Relaxed structures from a DFT study of an O vacancy near the interface of Al2O3 on cation-terminated In0.5Ga0.5As(001)

They can include metastable forms and reference structures, such as a clean host or a free molecule. Learned potentials proposed many of the starting structures, and made any amorphous part.

A periodic cell (Al58As48Ga28H2In28O97, charge +2), relaxed in r2SCAN:
261
Lattice="11.849 0 0 0 11.7451 0 0.4268 0.5867 31.418" pbc="T T T"
In 0.415 0.13 0.013
In 6.511 5.588 0.11
O 7.513 10.286 0.117
Ga 9.069 3.19 0.252
Ga 2.632 3.364 0.256
In 11.491 6.576 0.302
In 6.085 0.056 0.506
Ga 8.884 9.188 0.74
Ga 2.863 9.213 0.852
As 4.349 4.729 1.538
As 7.62 1.789 1.687
As 10.279 4.737 1.721
As 1.643 1.677 1.785
As 7.529 7.413 1.78
As 1.56 7.487 1.839
As 10.436 10.767 1.755
As 4.365 10.643 2.037
In 5.882 3.244 3.115
Ga 9.009 0.344 3.225
In 0.043 3.192 3.163
Ga 3.093 6.091 3.22
In 11.857 9.145 3.248
Ga 8.876 6.065 3.302
In 5.978 8.96 3.266
Ga 2.947 0.356 3.401
As 1.678 4.633 4.642
As 7.618 10.527 4.611
As 4.416 1.781 4.731
As 10.29 1.81 4.718
As 7.5 4.604 4.705
As 4.333 7.589 4.736
As 10.29 7.588 4.673
As 1.619 10.54 4.763
In 6.014 0.225 6.13
In 11.927 6.126 6.12
Ga 8.937 9.069 6.136
In 11.864 0.293 6.186
Ga 3.018 3.215 6.177
Ga 8.9 3.2 6.193
In 5.963 6.124 6.184
Ga 2.987 9.075 6.203
As 1.65 1.744 7.631
As 7.568 1.703 7.643
As 4.369 4.662 7.649
As 10.306 4.671 7.604
As 1.637 7.59 7.639
As 7.571 7.617 7.616
As 4.389 10.538 7.62
As 10.281 10.529 7.62
Ga 8.936 0.239 9.103
Ga 3.017 0.262 9.079
In 5.974 3.188 9.106
In 11.887 3.197 9.102
Ga 3.009 6.127 9.094
Ga 8.952 6.142 9.064
In 5.963 9.062 9.106
In 11.872 9.059 9.092
As 7.594 4.681 10.541
As 1.631 10.538 10.534
As 4.374 1.721 10.562
As 10.309 1.702 10.571
As 1.632 4.688 10.557
As 4.387 7.556 10.569
As 10.307 7.567 10.572
As 7.577 10.516 10.568
In 6.018 0.287 12.018
Ga 2.999 3.213 11.984
Ga 8.957 3.213 11.999
Ga 2.972 9.028 11.955
Ga 8.926 9.019 12.016
In 11.905 0.235 12.059
In 6.019 6.123 12.062
In 11.908 6.126 12.079
As 4.369 10.486 13.344
As 1.627 1.799 13.472
As 7.6 1.793 13.485
As 4.394 4.628 13.479
As 10.33 4.619 13.54
As 1.641 7.627 13.542
As 10.278 10.467 13.485
As 7.625 7.565 13.572
Ga 3.048 11.996 14.722
Ga 3.04 6.106 14.908
In 5.96 9.12 14.877
Ga 8.958 12.015 14.875
In 5.947 3.169 15.005
Ga 8.987 6.037 15.048
In 11.772 8.971 15.039
In 11.897 3.187 15.089
As 1.59 10.672 16.174
As 4.464 1.443 16.332
As 7.423 10.75 16.302
As 4.477 7.547 16.368
As 10.326 1.559 16.495
As 7.626 4.511 16.532
As 1.766 4.672 16.454
As 10.339 7.426 16.666
Ga 2.889 9.05 17.39
Ga 8.714 9.098 17.486
Ga 3.064 2.896 17.625
In 6.402 6.431 17.763
In 0.426 0.471 17.949
Ga 8.839 2.792 18.009
O 1.536 7.966 18.13
In 0.465 6.169 18.197
In 6.038 0.38 18.268
O 7.351 8.144 18.404
O 1.613 2.097 18.589
O 7.78 1.495 18.961
O 4.345 3.304 18.953
H 9.635 3.637 19.047
O 2.778 10.029 19.078
O 8.708 10.156 19.128
O 3.421 6.018 19.501
Al 1.341 8.938 19.561
O 4.327 0.693 19.691
O 0.718 4.62 19.717
O 5.692 10.224 19.708
Al 4.623 4.827 19.754
O 6.121 5.805 19.787
Al 7.191 9.284 19.757
O 11.493 9.342 19.788
O 11.634 11.762 19.901
Al 1.165 2.966 20.046
Al 10.169 10.623 20.08
Al 4.004 10.772 20.151
O 11.871 7.006 20.44
Al 4.356 2.249 20.601
Al 7.977 1.464 20.766
O 11.516 2.499 20.91
O 2.329 8.341 20.925
O 6.237 2.174 20.99
Al 3.158 6.832 20.967
O 9.562 0.505 21.117
O 2.616 2.97 21.064
Al 0.521 5.541 21.179
O 7.24 8.214 21.223
Al 6.261 6.704 21.332
Al 11.033 8.349 21.291
O 4.793 4.054 21.373
O 9.635 9.554 21.414
Al 11.443 0.78 21.52
O 8.534 3.119 21.469
O 3.172 10.682 21.83
Al 10.249 3.337 21.884
Al 6.728 3.704 21.927
O 2.171 5.684 21.974
O 4.616 6.948 21.971
O 7.358 11.981 22.047
O 11.004 4.936 22.149
O 4.242 1.327 22.351
Al 3.155 4.109 22.39
O 6.994 5.458 22.376
Al 2.188 9.265 22.433
O 1.247 1.02 22.458
O 9.95 7.401 22.463
Al 8.552 8.574 22.499
O 0.372 9.063 22.468
Al 5.965 1.159 22.675
Al 9.01 11.534 22.842
Al 2.849 12.117 22.933
O 10.91 11.492 22.99
O 10.821 2.54 23.352
O 6.61 2.739 23.418
Al 10.373 6.02 23.433
Al 0.718 2.302 23.581
O 1.683 3.769 23.562
O 2.951 8.136 23.59
O 4.227 4.787 23.686
Al 3.934 6.622 23.746
O 8.616 9.982 23.684
Al 11.804 10.215 23.748
O 7.736 7.7 23.897
Al 7.404 6 24.037
O 8.89 1.082 24.135
O 1.76 10.312 24.084
O 9.073 5.182 24.264
O 11.851 6.368 24.391
O 6.117 0.55 24.493
Al 1.374 5.199 24.624
O 2.884 0.863 24.69
Al 7.376 1.79 24.673
O 5.385 6.83 24.735
O 12.147 1.538 25.111
Al 10.345 1.725 25.062
Al 2.426 8.943 25.069
Al 8.249 8.969 25.119
Al 5.147 4.749 25.219
O 2.774 6.057 25.209
O 11.06 9.558 25.191
O 6.912 4.832 25.268
O 6.426 9.562 25.451
O 9.637 7.541 25.638
Al 11.481 7.75 25.648
Al 8.588 4.154 25.741
O 4.788 3.104 25.941
O 10.335 3.407 25.903
Al 5.468 8.16 25.927
Al 6.137 11.23 25.921
Al 1.512 0.688 25.993
Al 3.984 1.501 25.976
O 7.937 2.525 26.139
O 1.214 4.4 26.201
O 1.272 8.279 26.204
O 3.776 8.782 26.176
O 9.911 0.548 26.49
O 8.707 9.707 26.701
Al 10.393 10.504 26.654
O 4.657 11.759 26.701
O 0.564 11.253 26.824
Al 11.467 4.301 26.88
O 4.651 5.45 26.905
Al 2.746 5.195 26.97
O 11.261 6.211 27.021
O 2.538 1.605 27.055
Al 9.495 6.586 27.088
O 6.704 7.528 27.129
O 6.991 12.071 27.245
O 8.794 5.013 27.306
Al 8.501 1.23 27.473
Al 2.698 8.186 27.614
Al 4.936 3.756 27.729
O 2.053 6.514 27.98
Al 7.868 8.779 28.089
O 11.019 9.576 28.141
O 3.18 3.913 28.169
Al 5.723 6.378 28.167
O 4.927 2.18 28.414
O 4.32 7.713 28.373
Al 5.388 12.232 28.409
O 6.378 4.627 28.471
Al 0.449 6.151 28.536
O 9.109 7.455 28.477
Al 0.512 10.661 28.454
O 9.027 2.645 28.599
O 11.867 4.393 28.627
O 2.057 9.648 28.609
Al 3.062 2.069 28.722
Al 8.114 4.193 28.785
O 6.424 9.736 28.76
O 8.969 12.035 29.028
O 3.678 12.027 29.173
Al 10.238 8.541 29.448
Al 10.219 1.396 29.514
Al 5.318 8.598 29.532
O 8.721 9.487 29.52
O 11.662 11.984 29.525
O 11.613 7.231 29.64
Al 7.741 10.919 29.746
O 1.664 2.174 29.834
O 6.237 7.091 29.8
Al 3.075 10.549 29.759
O 6.38 12.103 29.881
Al 0.6 3.532 30.079
O 8.35 4.726 30.481
O 10.852 2.706 30.639
H 4.031 3.296 30.634
O 4.219 9.453 30.578
O 1.453 4.725 31.026
O 10.571 8.782 31.205
O 2.079 10.787 31.182

A periodic cell (Al58As48Ga28H2In28O97, charge +1, net moment 1 μB), relaxed in r2SCAN:
261
Lattice="11.849 0 0 0 11.7451 0 0.4268 0.5867 31.418" pbc="T T T"
In 0.37 0.12 0.077
In 6.512 5.559 0.076
O 7.56 10.348 0.058
Ga 9.055 3.162 0.224
Ga 2.604 3.314 0.264
In 11.511 6.493 0.29
In 6.078 0.066 0.424
Ga 8.885 9.176 0.661
Ga 2.865 9.224 0.842
As 4.34 4.701 1.509
As 7.604 1.772 1.673
As 10.259 4.703 1.722
As 7.526 7.409 1.738
As 1.629 1.658 1.817
As 1.561 7.481 1.816
As 10.41 10.725 1.782
As 4.386 10.653 2.009
In 5.877 3.234 3.098
Ga 8.989 0.324 3.222
In 11.875 3.186 3.173
Ga 3.092 6.085 3.191
In 5.984 8.954 3.236
In 11.854 9.116 3.247
Ga 8.865 6.064 3.277
Ga 2.961 0.335 3.401
As 1.679 4.633 4.633
As 7.607 10.515 4.616
As 4.418 1.778 4.729
As 10.278 1.793 4.717
As 7.494 4.602 4.691
As 4.339 7.584 4.712
As 10.283 7.569 4.672
As 1.623 10.521 4.756
In 6.016 0.227 6.131
In 0.084 6.123 6.118
Ga 8.942 9.065 6.133
In 11.873 0.288 6.177
Ga 3.023 3.219 6.17
Ga 8.9 3.202 6.184
In 5.967 6.128 6.172
Ga 2.999 9.067 6.195
As 1.657 1.746 7.624
As 7.574 1.709 7.642
As 4.377 4.668 7.644
As 10.311 4.67 7.601
As 1.645 7.592 7.636
As 7.575 7.617 7.614
As 4.394 10.538 7.618
As 10.29 10.529 7.617
Ga 8.951 0.249 9.101
Ga 3.029 0.271 9.078
In 5.988 3.202 9.106
In 11.9 3.206 9.1
Ga 3.022 6.135 9.094
Ga 8.964 6.151 9.065
In 5.978 9.074 9.107
In 11.889 9.071 9.094
As 7.608 4.694 10.544
As 1.647 10.552 10.537
As 4.389 1.733 10.56
As 10.325 1.712 10.571
As 1.644 4.7 10.557
As 4.401 7.57 10.567
As 10.322 7.58 10.571
As 7.592 10.53 10.569
In 6.039 0.308 12.026
Ga 3.019 3.231 11.985
Ga 8.981 3.232 12.003
Ga 2.996 9.047 11.962
Ga 8.948 9.04 12.021
In 11.927 0.257 12.067
In 6.039 6.147 12.068
In 11.929 6.148 12.086
As 4.39 10.508 13.353
As 1.652 1.823 13.475
As 7.626 1.817 13.486
As 10.354 4.642 13.543
As 4.407 4.656 13.476
As 1.663 7.654 13.545
As 10.305 10.486 13.489
As 7.647 7.59 13.574
Ga 3.075 0.281 14.738
Ga 8.997 0.303 14.881
Ga 3.061 6.134 14.919
In 5.989 9.15 14.892
In 5.969 3.204 15
In 11.938 3.226 15.098
Ga 9.016 6.069 15.057
In 11.807 9.005 15.059
As 1.614 10.713 16.2
As 4.51 1.473 16.323
As 7.479 10.769 16.305
As 4.504 7.574 16.376
As 10.38 1.591 16.489
As 7.646 4.55 16.523
As 1.787 4.718 16.476
As 10.385 7.444 16.676
Ga 2.911 9.073 17.401
Ga 8.778 9.125 17.504
Ga 3.104 2.928 17.615
In 6.437 6.47 17.78
In 0.454 0.511 18.004
Ga 8.9 2.84 17.99
O 1.548 8.015 18.158
In 6.119 0.409 18.262
In 0.506 6.205 18.274
O 7.4 8.18 18.402
O 1.659 2.144 18.581
O 7.889 1.507 18.925
O 4.382 3.354 18.932
H 9.671 3.724 19.009
O 2.838 10.045 19.083
O 8.785 10.173 19.14
O 3.447 6.057 19.505
O 4.382 0.723 19.594
Al 1.386 8.998 19.592
O 5.759 10.261 19.683
O 0.792 4.663 19.757
Al 4.647 4.862 19.768
O 6.142 5.849 19.789
Al 7.254 9.317 19.767
O 11.537 9.363 19.85
O 11.701 11.788 19.942
Al 1.211 2.991 20.059
Al 10.236 10.665 20.123
Al 4.077 10.809 20.129
O 11.858 7.006 20.49
Al 4.433 2.273 20.555
Al 8.079 1.492 20.739
O 11.53 2.533 20.818
O 6.34 2.219 20.904
Al 3.179 6.857 20.981
O 2.329 8.355 20.953
O 9.641 0.522 21.122
O 2.665 2.969 21.076
Al 0.545 5.555 21.238
O 7.268 8.238 21.216
Al 6.282 6.733 21.349
O 4.834 4.054 21.361
Al 11.067 8.38 21.355
O 8.633 3.122 21.496
O 9.653 9.606 21.46
Al 11.482 0.866 21.604
O 3.246 10.663 21.794
Al 10.363 3.321 21.93
Al 6.786 3.712 21.897
O 7.414 11.942 21.924
O 2.211 5.707 21.992
O 4.636 6.973 21.981
O 4.366 1.247 22.164
O 11.046 4.94 22.223
O 1.302 0.956 22.365
Al 3.162 4.114 22.413
O 7.026 5.463 22.355
O 9.953 7.422 22.481
Al 8.555 8.585 22.519
O 0.403 9.091 22.539
Al 2.222 9.292 22.466
Al 6.051 1.127 22.581
Al 9.044 11.487 22.799
Al 2.934 12.157 22.795
O 10.924 11.487 23.058
O 11.057 2.361 23.257
O 6.609 2.726 23.359
Al 10.384 6.056 23.477
O 1.678 3.787 23.578
O 2.973 8.154 23.63
Al 1.089 2.106 23.749
O 4.243 4.801 23.674
O 8.609 9.981 23.711
Al 3.899 6.613 23.76
Al 11.878 10.265 23.831
O 7.68 7.698 23.874
O 8.881 1.139 23.994
Al 7.427 5.982 24.026
O 1.86 10.375 24.082
O 2.846 1.358 24.328
O 9.079 5.17 24.255
O 6.189 0.493 24.358
O 11.859 6.412 24.412
Al 7.373 1.785 24.612
Al 1.301 5.172 24.668
O 5.334 6.816 24.77
Al 10.372 1.641 24.877
Al 2.485 9.021 25.096
Al 8.243 8.951 25.134
O 12.152 1.417 25.188
Al 5.125 4.778 25.227
O 6.902 4.819 25.248
O 2.736 5.997 25.236
O 11.108 9.592 25.268
O 6.406 9.572 25.441
O 9.577 7.563 25.575
Al 8.604 4.114 25.71
Al 11.501 7.788 25.712
Al 3.747 1.576 25.834
O 10.306 3.299 25.785
Al 6.055 11.257 25.817
O 4.686 3.134 25.946
Al 5.459 8.169 25.919
O 7.875 2.504 26.106
O 1.143 4.369 26.25
O 1.332 8.345 26.216
O 3.806 8.818 26.228
O 9.83 0.503 26.356
O 4.567 11.884 26.514
O 8.681 9.672 26.746
Al 10.363 10.487 26.734
Al 0.842 1.092 26.787
O 4.622 5.452 26.932
Al 11.565 3.653 26.972
Al 2.714 5.185 26.983
O 11.269 6.512 27.023
Al 9.512 6.577 27.033
O 2.448 1.622 27.08
O 6.65 7.524 27.135
O 12.146 11.272 27.145
O 6.911 12.051 27.183
O 8.838 4.973 27.263
Al 8.461 1.192 27.378
Al 2.659 8.167 27.62
Al 4.915 3.752 27.713
O 2.013 6.493 27.992
Al 7.83 8.716 28.095
O 3.155 3.906 28.193
Al 5.684 6.371 28.168
O 10.947 9.413 28.212
Al 5.373 12.26 28.316
O 6.377 4.625 28.449
Al 12.214 6.122 28.433
O 4.266 7.693 28.416
O 4.92 2.202 28.458
O 9.012 7.357 28.464
O 8.967 2.584 28.579
O 11.792 4.373 28.609
Al 3.079 2.079 28.747
Al 8.114 4.184 28.735
O 1.99 9.593 28.692
Al 12.226 10.488 28.69
O 6.407 9.714 28.757
O 8.982 11.936 28.887
O 3.682 11.995 29.089
Al 10.17 1.342 29.481
Al 10.161 8.377 29.473
Al 5.291 8.59 29.531
O 8.665 9.381 29.585
O 11.519 7.057 29.684
Al 3.061 10.552 29.742
Al 7.729 10.877 29.685
O 11.56 11.866 29.718
O 1.607 2.119 29.787
O 6.207 7.08 29.803
O 6.387 12.097 29.805
Al 0.556 3.499 30.052
O 8.343 4.698 30.453
O 10.808 2.665 30.618
H 3.974 3.197 30.644
O 4.216 9.475 30.581
O 1.416 4.643 31.053
O 10.594 8.735 31.199
O 2.095 10.827 31.185

A periodic cell (Al58As48Ga28H2In28O97), relaxed in r2SCAN:
261
Lattice="11.849 0 0 0 11.7451 0 0.4268 0.5867 31.418" pbc="T T T"
In 0.4 0.112 0.046
O 7.631 10.387 0.045
Ga 9.089 3.115 0.146
In 6.533 5.558 0.059
Ga 2.63 3.309 0.27
In 11.528 6.483 0.28
In 6.12 0.067 0.415
Ga 8.914 9.193 0.671
Ga 2.903 9.209 0.855
As 4.367 4.713 1.529
As 7.635 1.779 1.664
As 10.261 4.682 1.692
As 7.54 7.419 1.732
As 1.651 1.644 1.82
As 1.578 7.473 1.823
As 10.448 10.733 1.787
As 4.424 10.654 2.007
In 0.046 3.19 3.147
In 5.91 3.238 3.089
Ga 9.013 0.33 3.211
Ga 3.115 6.089 3.198
In 6.007 8.954 3.239
In 11.88 9.116 3.243
Ga 8.885 6.058 3.252
Ga 2.988 0.337 3.396
As 1.694 4.631 4.631
As 7.63 10.519 4.617
As 4.445 1.782 4.727
As 10.3 1.802 4.713
As 7.518 4.608 4.691
As 4.356 7.593 4.724
As 10.3 7.567 4.665
As 1.649 10.522 4.758
In 6.034 0.228 6.128
In 0.098 6.122 6.111
Ga 8.96 9.064 6.126
In 11.89 0.29 6.165
Ga 3.038 3.217 6.163
Ga 8.92 3.205 6.18
In 5.984 6.128 6.168
Ga 3.015 9.072 6.201
As 1.67 1.747 7.625
As 7.588 1.712 7.643
As 4.388 4.67 7.644
As 10.324 4.675 7.606
As 1.655 7.593 7.638
As 7.589 7.62 7.616
As 4.409 10.545 7.625
As 10.305 10.533 7.616
Ga 3.038 0.273 9.081
Ga 8.961 0.251 9.1
In 5.996 3.201 9.104
In 11.91 3.205 9.099
Ga 3.03 6.135 9.093
Ga 8.972 6.152 9.066
In 5.989 9.074 9.107
In 11.897 9.071 9.092
As 7.612 4.697 10.547
As 1.651 10.555 10.54
As 4.395 1.738 10.566
As 10.331 1.716 10.574
As 1.649 4.702 10.561
As 4.406 7.573 10.57
As 10.327 7.584 10.576
As 7.599 10.534 10.573
In 6.04 0.307 12.03
Ga 3.02 3.232 11.99
Ga 8.982 3.233 12.007
Ga 2.997 9.048 11.965
Ga 8.95 9.042 12.026
In 11.928 0.256 12.071
In 6.039 6.147 12.071
In 11.93 6.147 12.09
As 4.387 10.51 13.358
As 1.648 1.825 13.48
As 7.624 1.82 13.491
As 4.404 4.66 13.483
As 10.304 10.488 13.495
As 10.351 4.644 13.55
As 7.644 7.593 13.578
As 1.66 7.656 13.551
Ga 3.069 0.282 14.745
Ga 8.99 0.303 14.889
Ga 3.052 6.134 14.929
In 5.984 9.15 14.898
In 5.963 3.205 15.008
In 11.932 3.226 15.107
Ga 9.01 6.073 15.065
In 11.802 9.006 15.068
As 1.605 10.718 16.209
As 4.498 1.478 16.33
As 7.464 10.775 16.309
As 4.495 7.576 16.383
As 10.372 1.589 16.497
As 7.638 4.555 16.53
As 1.772 4.725 16.487
As 10.376 7.448 16.684
Ga 2.899 9.072 17.408
Ga 8.765 9.131 17.508
Ga 3.084 2.929 17.624
In 6.423 6.468 17.795
In 0.438 0.506 18.026
Ga 8.886 2.838 17.999
O 1.529 8.019 18.156
In 6.099 0.412 18.279
In 0.492 6.207 18.3
O 7.388 8.183 18.404
O 1.636 2.148 18.584
O 7.871 1.51 18.925
O 4.359 3.351 18.937
H 9.658 3.727 19.01
O 2.825 10.041 19.086
O 8.77 10.182 19.134
O 3.416 6.048 19.507
O 4.353 0.722 19.592
Al 1.37 9 19.595
O 5.747 10.269 19.678
O 0.765 4.659 19.766
Al 4.617 4.856 19.781
O 6.11 5.848 19.794
Al 7.242 9.321 19.772
O 11.521 9.363 19.849
O 11.687 11.79 19.958
Al 1.184 2.986 20.07
Al 10.219 10.67 20.135
Al 4.061 10.808 20.137
O 11.827 6.995 20.486
Al 4.405 2.265 20.571
Al 8.053 1.49 20.746
O 11.499 2.533 20.812
O 6.311 2.212 20.898
O 2.305 8.34 20.949
Al 3.149 6.839 20.991
O 9.613 0.517 21.118
O 2.638 2.961 21.085
O 7.237 8.235 21.213
Al 0.509 5.546 21.253
O 4.804 4.043 21.368
Al 6.248 6.732 21.361
Al 11.042 8.375 21.355
O 9.623 9.585 21.442
O 8.604 3.119 21.495
Al 11.458 0.879 21.637
O 3.231 10.643 21.791
Al 10.334 3.315 21.939
Al 6.749 3.706 21.901
O 7.384 11.933 21.916
O 2.177 5.689 21.992
O 4.602 6.96 21.987
O 4.339 1.219 22.166
O 11.01 4.935 22.234
O 1.286 0.946 22.38
Al 3.115 4.101 22.438
O 6.988 5.457 22.355
O 9.931 7.417 22.481
Al 8.53 8.577 22.518
O 0.385 9.084 22.533
Al 2.202 9.274 22.464
Al 6.023 1.108 22.591
Al 9.019 11.492 22.805
Al 2.907 12.126 22.818
O 10.899 11.464 23.038
O 11.044 2.328 23.237
O 6.567 2.713 23.353
Al 10.345 6.058 23.496
O 1.642 3.769 23.605
O 2.937 8.135 23.635
O 4.212 4.785 23.683
O 8.585 9.977 23.7
Al 1.081 2.076 23.794
Al 3.85 6.589 23.791
Al 11.865 10.265 23.827
O 7.644 7.695 23.863
O 8.865 1.165 23.958
Al 7.375 5.979 24.034
O 1.856 10.377 24.059
O 9.029 5.169 24.241
O 2.83 1.34 24.341
O 6.189 0.476 24.357
O 11.825 6.399 24.424
Al 7.359 1.786 24.599
Al 1.228 5.127 24.728
O 5.303 6.813 24.769
Al 10.354 1.659 24.885
Al 8.229 8.946 25.131
Al 2.472 9.029 25.094
O 12.126 1.414 25.217
Al 5.087 4.737 25.24
O 6.859 4.802 25.245
O 2.686 5.955 25.246
O 11.085 9.575 25.243
O 6.396 9.57 25.44
O 9.542 7.556 25.556
Al 8.594 4.115 25.709
Al 11.483 7.797 25.711
O 10.278 3.317 25.778
Al 6.056 11.256 25.829
Al 3.679 1.539 25.88
Al 5.452 8.165 25.915
O 4.627 3.107 25.964
O 7.844 2.509 26.086
O 1.323 8.351 26.21
O 3.798 8.812 26.216
O 1.07 4.346 26.313
O 9.779 12.234 26.288
O 4.566 11.874 26.529
O 8.675 9.67 26.735
Al 10.355 10.501 26.718
Al 0.682 1.164 26.912
O 4.59 5.434 26.935
Al 2.668 5.148 26.998
Al 9.488 6.597 27.036
O 11.243 6.572 27.035
O 2.385 1.556 27.125
Al 11.511 3.517 27.095
O 6.643 7.52 27.129
O 12.108 11.248 27.084
O 8.79 5.008 27.247
O 6.92 12.047 27.193
Al 8.461 1.22 27.359
Al 2.667 8.154 27.609
Al 4.883 3.741 27.729
O 2.011 6.494 27.988
Al 7.825 8.739 28.096
O 3.128 3.88 28.211
Al 5.667 6.367 28.159
O 10.956 9.391 28.185
Al 5.396 12.249 28.331
Al 12.202 6.148 28.415
O 4.274 7.692 28.409
O 4.907 2.186 28.467
O 8.919 2.627 28.529
O 6.341 4.627 28.459
O 8.997 7.37 28.48
Al 0.409 10.456 28.618
Al 3.07 2.037 28.749
Al 8.084 4.197 28.716
O 11.788 4.435 28.662
O 2.017 9.581 28.678
O 6.408 9.728 28.748
O 9.112 11.982 28.828
O 3.72 11.966 29.122
Al 10.41 1.418 29.213
Al 10.172 8.392 29.465
Al 5.308 8.595 29.52
O 8.693 9.427 29.555
O 11.55 7.1 29.681
Al 7.847 10.96 29.661
O 11.696 11.823 29.679
O 6.21 7.078 29.799
Al 3.069 10.528 29.758
O 6.468 12.136 29.791
O 1.69 2.148 29.892
Al 0.604 3.53 30.051
O 8.343 4.698 30.442
O 10.863 2.663 30.569
O 4.229 9.447 30.591
H 4.068 3.26 30.68
O 1.45 4.664 31.09
O 10.579 8.718 31.209
O 2.136 10.812 31.22
